Relaxed structures: P63/mmc GaSe(0001) on I-42d CuInS2(101)

8 cells of GaSe(0001) on 3 of CuInS2(101), with [1-100] along [11-1]; the film is strained by +4.2% and +0.3% in the plane and −1.0% along its normal. The learned potential PET-MAD placed the film on the substrate, for up to three pairs of terminations. DFT then relaxed up to 6 Å on each side of the interface, with the rest of the substrate held and the rest of the film rigid, and the same atoms of each slab alone.

The interface (30 Cu, 48 Ga, 30 In, 60 S and 48 Se atoms), relaxed in r2SCAN+rVV10:
216
Lattice="-2.7485 6.1944 0 -13.7427 -6.1944 0 0 0 60.48" pbc="T T F"
S -12.39 -0.529 6.66
S -6.893 -0.529 6.66
S -1.396 -0.528 6.66
S -14.881 -2.906 7.861
S -9.383 -2.906 7.861
In -13.353 1.217 7.945
In -7.856 1.217 7.945
In -2.358 1.217 7.945
S -6.635 3.288 7.861
In -10.977 -1.175 8.526
In -5.48 -1.175 8.526
In -2.731 5.019 8.526
S -12.477 -5.368 9.443
S -9.729 0.827 9.443
S -4.232 0.827 9.443
Cu -13.845 -3.522 9.801
Cu -8.348 -3.522 9.801
Cu -5.6 2.672 9.801
S -12.506 -1.733 10.445
S -7.009 -1.733 10.445
S -4.26 4.461 10.445
Cu -13.725 0.115 11.047
Cu -8.227 0.115 11.047
Cu -2.73 0.115 11.047
S -9.634 -4.272 11.557
S -6.885 1.922 11.557
S -1.388 1.922 11.557
In -10.994 -2.343 12.305
In -5.497 -2.343 12.305
In -2.749 3.852 12.305
S -14.957 -0.489 12.92
S -9.46 -0.489 12.92
S -3.963 -0.489 12.92
In -13.743 -4.83 13.536
In -10.994 1.364 13.536
In -5.497 1.364 13.536
S -12.368 -2.906 14.295
S -6.871 -2.906 14.295
S -4.123 3.289 14.295
Cu -13.743 -1.123 14.768
Cu -8.246 -1.123 14.768
Cu -2.748 -1.123 14.768
S -12.528 0.73 15.384
S -7.031 0.73 15.384
S -1.534 0.73 15.384
Cu -10.994 -3.611 15.999
Cu -8.246 2.584 15.999
Cu -2.749 2.584 15.999
S -15.117 -1.828 16.472
S -9.62 -1.828 16.472
S -4.123 -1.828 16.472
In -13.743 -6.098 17.231
In -10.994 0.097 17.231
In -5.497 0.096 17.231
S -12.209 -4.244 17.847
S -9.46 1.95 17.847
S -3.963 1.95 17.847
In -13.743 -2.391 18.462
In -8.246 -2.391 18.462
In -5.497 3.803 18.462
S -12.368 -0.467 19.221
S -6.871 -0.467 19.221
S -1.374 -0.467 19.221
Cu -10.994 -4.878 19.694
Cu -8.246 1.316 19.694
Cu -2.749 1.316 19.694
S -9.78 -3.025 20.31
S -7.031 3.17 20.31
S -1.534 3.17 20.31
Cu -10.994 -1.171 20.926
Cu -5.497 -1.171 20.926
Cu -2.749 5.023 20.926
S -15.117 0.611 21.398
S -9.62 0.611 21.398
S -4.123 0.611 21.398
In -13.743 -3.659 22.157
In -8.246 -3.659 22.157
In -5.497 2.536 22.157
S -12.209 -1.805 22.773
S -6.712 -1.805 22.773
S -3.963 4.389 22.773
In -13.743 0.048 23.389
In -8.246 0.048 23.389
In -2.749 0.048 23.389
S -9.62 -4.222 24.148
S -6.871 1.973 24.148
S -1.374 1.973 24.148
Cu -10.994 -2.439 24.62
Cu -5.497 -2.439 24.62
Cu -2.749 3.755 24.62
S -15.277 -0.586 25.236
S -9.78 -0.586 25.236
S -4.282 -0.586 25.236
Cu -13.738 -4.923 25.848
Cu -10.984 1.275 25.841
Cu -5.481 1.283 25.843
S -12.368 -3.141 26.312
S -9.609 3.048 26.32
S -4.105 3.053 26.332
In -13.76 -1.248 27.086
In -8.246 -1.242 27.072
In -2.755 -1.242 27.083
S -12.266 0.663 27.648
S -6.769 0.672 27.651
S -1.265 0.67 27.67
In -11.078 -3.704 28.376
In -8.351 2.471 28.407
In -2.836 2.48 28.418
S -15.23 -1.677 29.078
S -9.717 -1.688 29.052
S -4.237 -1.698 29.06
Cu -13.432 -5.745 29.199
Cu -10.705 0.416 29.18
Cu -5.208 0.412 29.179
Cu -8.26 -2.982 29.945
Cu -13.725 -2.921 29.963
Cu -5.504 3.228 29.95
S -12.23 -4.364 30.415
S -9.522 1.773 30.431
S -4.025 1.775 30.427
Se -2.863 -0.984 33.245
Se -13.182 -5.661 33.324
Se -9.718 -4.077 33.251
Se -6.288 -2.509 33.297
Se -12.832 -1.753 33.252
Se -9.384 -0.232 33.284
Se -5.972 1.339 33.283
Se -2.49 2.899 33.296
Ga -11.913 -3.806 34.371
Ga -8.482 -2.263 34.408
Ga -14.997 -1.494 34.428
Ga -5.04 -0.699 34.403
Ga -11.576 0.064 34.384
Ga -1.628 0.83 34.407
Ga -8.152 1.613 34.398
Ga -4.704 3.169 34.379
Ga -11.916 -3.803 36.819
Ga -8.482 -2.26 36.837
Ga -15.004 -1.483 36.848
Ga -5.041 -0.704 36.836
Ga -11.576 0.066 36.826
Ga -1.617 0.838 36.838
Ga -8.142 1.614 36.832
Ga -4.702 3.164 36.823
Se -13.165 -5.63 37.951
Se -9.73 -4.081 37.951
Se -6.294 -2.533 37.951
Se -12.822 -1.758 37.951
Se -2.858 -0.984 37.951
Se -9.386 -0.21 37.951
Se -5.95 1.339 37.951
Se -2.515 2.888 37.951
Se -11.926 -3.792 41.192
Se -8.49 -2.244 41.192
Se -15.018 -1.47 41.192
Se -5.054 -0.695 41.192
Se -11.582 0.079 41.192
Se -1.619 0.853 41.192
Se -8.147 1.628 41.192
Se -4.711 3.176 41.192
Ga -13.174 -5.615 42.319
Ga -9.739 -4.067 42.319
Ga -6.303 -2.518 42.319
Ga -12.831 -1.744 42.319
Ga -2.867 -0.97 42.319
Ga -9.395 -0.195 42.319
Ga -5.959 1.353 42.319
Ga -2.524 2.902 42.319
Ga -13.173 -5.617 44.756
Ga -9.737 -4.069 44.756
Ga -6.301 -2.52 44.756
Ga -12.829 -1.746 44.756
Ga -2.866 -0.971 44.756
Ga -9.394 -0.197 44.756
Ga -5.958 1.352 44.756
Ga -2.522 2.9 44.756
Se -11.925 -3.795 45.88
Se -8.489 -2.246 45.88
Se -15.017 -1.472 45.88
Se -5.053 -0.698 45.88
Se -11.581 0.077 45.88
Se -1.617 0.851 45.88
Se -8.145 1.625 45.88
Se -4.71 3.174 45.88
Se -13.166 -5.627 49.122
Se -9.731 -4.079 49.122
Se -6.295 -2.53 49.122
Se -12.823 -1.756 49.122
Se -2.859 -0.981 49.122
Se -9.387 -0.207 49.122
Se -5.951 1.341 49.122
Se -2.516 2.89 49.122
Ga -11.919 -3.803 50.246
Ga -8.484 -2.254 50.246
Ga -15.011 -1.48 50.246
Ga -5.048 -0.706 50.246
Ga -11.576 0.069 50.246
Ga -1.612 0.843 50.246
Ga -8.14 1.617 50.246
Ga -4.704 3.166 50.246
Ga -11.917 -3.801 52.69
Ga -8.482 -2.252 52.69
Ga -15.01 -1.478 52.69
Ga -5.046 -0.704 52.69
Ga -11.574 0.071 52.69
Ga -1.61 0.845 52.69
Ga -8.138 1.619 52.69
Ga -4.702 3.168 52.69
Se -13.167 -5.625 53.816
Se -9.731 -4.076 53.816
Se -6.295 -2.528 53.816
Se -12.823 -1.753 53.816
Se -2.86 -0.979 53.816
Se -9.387 -0.205 53.816
Se -5.952 1.344 53.816
Se -2.516 2.892 53.816

The strained slab of P63/mmc GaSe(0001) alone (48 Ga and 48 Se atoms), relaxed in r2SCAN+rVV10:
96
Lattice="-2.7485 6.1944 0 -13.7427 -6.1944 0 0 0 33.6" pbc="T T F"
Se -13.167 -5.631 6.521
Se -9.732 -4.083 6.521
Se -6.296 -2.534 6.521
Se -12.824 -1.759 6.521
Se -2.86 -0.984 6.52
Se -9.389 -0.211 6.521
Se -5.952 1.338 6.52
Se -2.517 2.886 6.521
Ga -11.92 -3.808 7.646
Ga -8.485 -2.26 7.647
Ga -15.013 -1.485 7.646
Ga -5.048 -0.712 7.646
Ga -11.577 0.063 7.646
Ga -1.613 0.838 7.647
Ga -8.141 1.612 7.647
Ga -4.705 3.161 7.646
Ga -11.917 -3.809 10.089
Ga -8.481 -2.26 10.089
Ga -15.009 -1.485 10.089
Ga -5.045 -0.712 10.089
Ga -11.573 0.063 10.089
Ga -1.61 0.837 10.089
Ga -8.138 1.612 10.089
Ga -4.702 3.161 10.088
Se -13.164 -5.631 11.214
Se -9.729 -4.083 11.214
Se -6.293 -2.534 11.214
Se -12.821 -1.76 11.214
Se -2.857 -0.986 11.214
Se -9.385 -0.211 11.214
Se -5.949 1.337 11.214
Se -2.514 2.886 11.214
Se -11.925 -3.794 14.455
Se -8.489 -2.246 14.455
Se -15.017 -1.471 14.455
Se -5.053 -0.697 14.455
Se -11.581 0.077 14.455
Se -1.618 0.852 14.455
Se -8.146 1.626 14.455
Se -4.71 3.175 14.455
Ga -13.173 -5.617 15.582
Ga -9.738 -4.068 15.582
Ga -6.302 -2.52 15.582
Ga -12.83 -1.746 15.582
Ga -2.866 -0.971 15.582
Ga -9.394 -0.197 15.582
Ga -5.958 1.352 15.582
Ga -2.523 2.9 15.582
Ga -13.172 -5.619 18.019
Ga -9.736 -4.07 18.019
Ga -6.3 -2.522 18.019
Ga -12.828 -1.747 18.019
Ga -2.865 -0.973 18.019
Ga -9.393 -0.199 18.019
Ga -5.957 1.35 18.019
Ga -2.521 2.898 18.019
Se -11.924 -3.796 19.143
Se -8.488 -2.248 19.143
Se -15.016 -1.474 19.143
Se -5.052 -0.699 19.143
Se -11.58 0.075 19.143
Se -1.617 0.849 19.143
Se -8.144 1.624 19.143
Se -4.709 3.172 19.143
Se -13.165 -5.629 22.386
Se -9.729 -4.08 22.386
Se -6.294 -2.532 22.386
Se -12.822 -1.757 22.386
Se -2.858 -0.983 22.386
Se -9.386 -0.209 22.386
Se -5.95 1.34 22.386
Se -2.515 2.888 22.386
Ga -11.918 -3.804 23.509
Ga -8.483 -2.256 23.509
Ga -15.01 -1.481 23.509
Ga -5.047 -0.707 23.509
Ga -11.575 0.067 23.509
Ga -1.611 0.841 23.509
Ga -8.139 1.616 23.509
Ga -4.703 3.164 23.509
Ga -11.916 -3.802 25.953
Ga -8.481 -2.254 25.953
Ga -15.009 -1.48 25.953
Ga -5.045 -0.705 25.953
Ga -11.573 0.069 25.953
Ga -1.609 0.843 25.953
Ga -8.137 1.618 25.953
Ga -4.701 3.166 25.953
Se -13.166 -5.627 27.08
Se -9.73 -4.078 27.08
Se -6.294 -2.53 27.08
Se -12.822 -1.755 27.08
Se -2.858 -0.981 27.08
Se -9.386 -0.207 27.08
Se -5.951 1.342 27.08
Se -2.515 2.891 27.08

The interface (30 Cu, 48 Ga, 30 In, 60 S and 48 Se atoms), relaxed in r2SCAN+rVV10:
216
Lattice="-2.7485 6.1944 0 -13.7427 -6.1944 0 0 0 60.48" pbc="T T F"
S -12.278 -4.136 6.635
S -9.529 2.058 6.635
S -4.032 2.058 6.635
Cu -13.749 -5.532 7.272
Cu -11 0.662 7.272
Cu -5.503 0.662 7.272
Cu -13.433 -2.775 7.923
Cu -7.936 -2.775 7.923
Cu -5.187 3.42 7.923
S -12.501 -0.626 8.102
S -7.004 -0.626 8.102
S -1.507 -0.626 8.102
In -11.098 -4.754 8.683
In -8.35 1.441 8.683
In -2.853 1.441 8.683
S -15.016 -2.957 9.467
S -9.519 -2.957 9.467
S -6.77 3.237 9.467
In -10.993 -1.04 10.051
In -5.496 -1.04 10.051
In -2.747 5.154 10.051
S -12.349 -5.336 10.79
S -9.6 0.859 10.79
S -4.103 0.859 10.79
Cu -13.73 -3.565 11.273
Cu -8.233 -3.566 11.273
Cu -5.484 2.629 11.273
S -12.528 -1.709 11.885
S -7.031 -1.709 11.885
S -4.282 4.486 11.885
Cu -13.743 0.145 12.501
Cu -8.246 0.145 12.501
Cu -2.749 0.145 12.501
S -9.62 -4.267 12.973
S -6.871 1.927 12.973
S -1.374 1.927 12.973
In -10.994 -2.343 13.732
In -5.497 -2.343 13.732
In -2.749 3.852 13.732
S -14.957 -0.489 14.348
S -9.46 -0.489 14.348
S -3.963 -0.489 14.348
In -13.743 -4.83 14.964
In -10.994 1.364 14.964
In -5.497 1.364 14.964
S -12.368 -2.906 15.723
S -6.871 -2.906 15.723
S -4.123 3.289 15.723
Cu -13.743 -1.123 16.195
Cu -8.246 -1.123 16.195
Cu -2.748 -1.123 16.195
S -12.528 0.73 16.811
S -7.031 0.73 16.811
S -1.534 0.73 16.811
Cu -10.994 -3.611 17.427
Cu -8.246 2.584 17.427
Cu -2.749 2.584 17.427
S -15.117 -1.828 17.9
S -9.62 -1.828 17.9
S -4.123 -1.828 17.9
In -13.743 -6.098 18.659
In -10.994 0.097 18.659
In -5.497 0.096 18.659
S -12.209 -4.244 19.274
S -9.46 1.95 19.274
S -3.963 1.95 19.274
In -13.743 -2.391 19.89
In -8.246 -2.391 19.89
In -5.497 3.803 19.89
S -12.368 -0.467 20.649
S -6.871 -0.467 20.649
S -1.374 -0.467 20.649
Cu -10.994 -4.878 21.122
Cu -8.246 1.316 21.122
Cu -2.749 1.316 21.122
S -9.78 -3.025 21.738
S -7.031 3.17 21.738
S -1.534 3.17 21.738
Cu -10.994 -1.171 22.353
Cu -5.497 -1.171 22.353
Cu -2.749 5.023 22.353
S -15.117 0.611 22.826
S -9.62 0.611 22.826
S -4.123 0.611 22.826
In -13.743 -3.659 23.585
In -8.246 -3.659 23.585
In -5.497 2.536 23.585
S -12.209 -1.805 24.201
S -6.712 -1.805 24.201
S -3.963 4.389 24.201
In -13.743 0.048 24.817
In -8.246 0.048 24.817
In -2.749 0.048 24.817
S -9.629 -4.22 25.579
S -6.883 1.972 25.575
S -1.385 1.973 25.572
Cu -11.002 -2.419 26.079
Cu -5.511 -2.429 26.078
Cu -2.756 3.772 26.073
S -15.259 -0.58 26.668
S -9.757 -0.575 26.675
S -4.264 -0.584 26.664
Cu -13.832 -4.993 27.324
Cu -11.086 1.203 27.34
Cu -5.597 1.186 27.33
S -12.489 -3.131 27.686
S -6.973 -3.141 27.707
S -4.233 3.038 27.677
In -13.741 -1.126 28.593
In -8.214 -1.117 28.584
In -2.708 -1.131 28.559
In -10.642 -3.532 29.211
In -2.386 2.625 29.199
In -7.873 2.667 29.244
S -12.145 0.602 29.275
S -6.623 0.61 29.287
S -1.114 0.584 29.268
S -15.176 -1.787 30.436
S -9.653 -1.754 30.427
S -4.148 -1.712 30.417
Se -11.363 -2.675 33.308
Se -7.883 -1.113 33.312
Se -14.421 -0.313 33.328
Se -4.471 0.444 33.291
Se -11.003 1.21 33.275
Se -1.04 1.975 33.288
Se -7.578 2.722 33.324
Se -4.121 4.301 33.272
Ga -13.546 -2.392 34.418
Ga -10.092 -0.836 34.396
Ga -6.647 0.695 34.44
Ga -13.174 1.493 34.436
Ga -3.224 2.259 34.416
Ga -9.764 3.016 34.428
Ga -6.309 4.577 34.391
Ga -2.887 6.128 34.412
Ga -10.095 -0.843 36.842
Ga -6.315 4.577 36.84
Ga -2.882 6.124 36.85
Ga -13.534 -2.393 36.853
Ga -6.655 0.707 36.865
Ga -13.182 1.485 36.863
Ga -3.223 2.257 36.853
Ga -9.754 3.027 36.858
Se -11.342 -2.667 37.971
Se -7.907 -1.118 37.971
Se -14.435 -0.344 37.971
Se -4.471 0.431 37.971
Se -10.999 1.205 37.971
Se -1.035 1.979 37.971
Se -7.563 2.753 37.971
Se -4.128 4.302 37.971
Se -10.446 -4.701 41.213
Se -7.011 -3.152 41.213
Se -13.539 -2.378 41.213
Se -3.575 -1.603 41.213
Se -10.103 -0.829 41.213
Se -0.139 -0.055 41.213
Se -6.667 0.719 41.213
Se -3.232 2.268 41.213
Ga -11.351 -2.652 42.339
Ga -7.916 -1.103 42.339
Ga -14.443 -0.329 42.339
Ga -4.48 0.445 42.339
Ga -11.008 1.219 42.339
Ga -1.044 1.994 42.339
Ga -7.572 2.768 42.339
Ga -4.136 4.317 42.339
Ga -11.35 -2.654 44.777
Ga -7.914 -1.105 44.777
Ga -14.442 -0.331 44.777
Ga -4.478 0.443 44.777
Ga -11.006 1.218 44.777
Ga -1.043 1.992 44.777
Ga -7.571 2.766 44.777
Ga -4.135 4.315 44.777
Se -10.445 -4.703 45.9
Se -7.009 -3.154 45.9
Se -13.537 -2.38 45.9
Se -3.574 -1.606 45.9
Se -10.102 -0.831 45.9
Se -0.138 -0.057 45.9
Se -6.666 0.717 45.9
Se -3.23 2.266 45.9
Se -11.343 -2.664 49.143
Se -7.908 -1.115 49.143
Se -14.435 -0.341 49.143
Se -4.472 0.433 49.143
Se -11 1.207 49.143
Se -1.036 1.982 49.143
Se -7.564 2.756 49.143
Se -4.128 4.305 49.143
Ga -13.532 -2.388 50.266
Ga -10.096 -0.84 50.266
Ga -6.661 0.709 50.266
Ga -13.188 1.483 50.266
Ga -3.225 2.258 50.266
Ga -9.753 3.032 50.266
Ga -6.317 4.581 50.266
Ga -2.881 6.129 50.266
Ga -13.53 -2.386 52.71
Ga -10.094 -0.837 52.71
Ga -6.659 0.711 52.71
Ga -13.187 1.485 52.71
Ga -3.223 2.26 52.71
Ga -9.751 3.034 52.71
Ga -6.315 4.582 52.71
Ga -2.88 6.131 52.71
Se -11.344 -2.662 53.837
Se -7.908 -1.113 53.837
Se -14.436 -0.339 53.837
Se -4.472 0.435 53.837
Se -11 1.21 53.837
Se -1.037 1.984 53.837
Se -7.564 2.758 53.837
Se -4.129 4.307 53.837
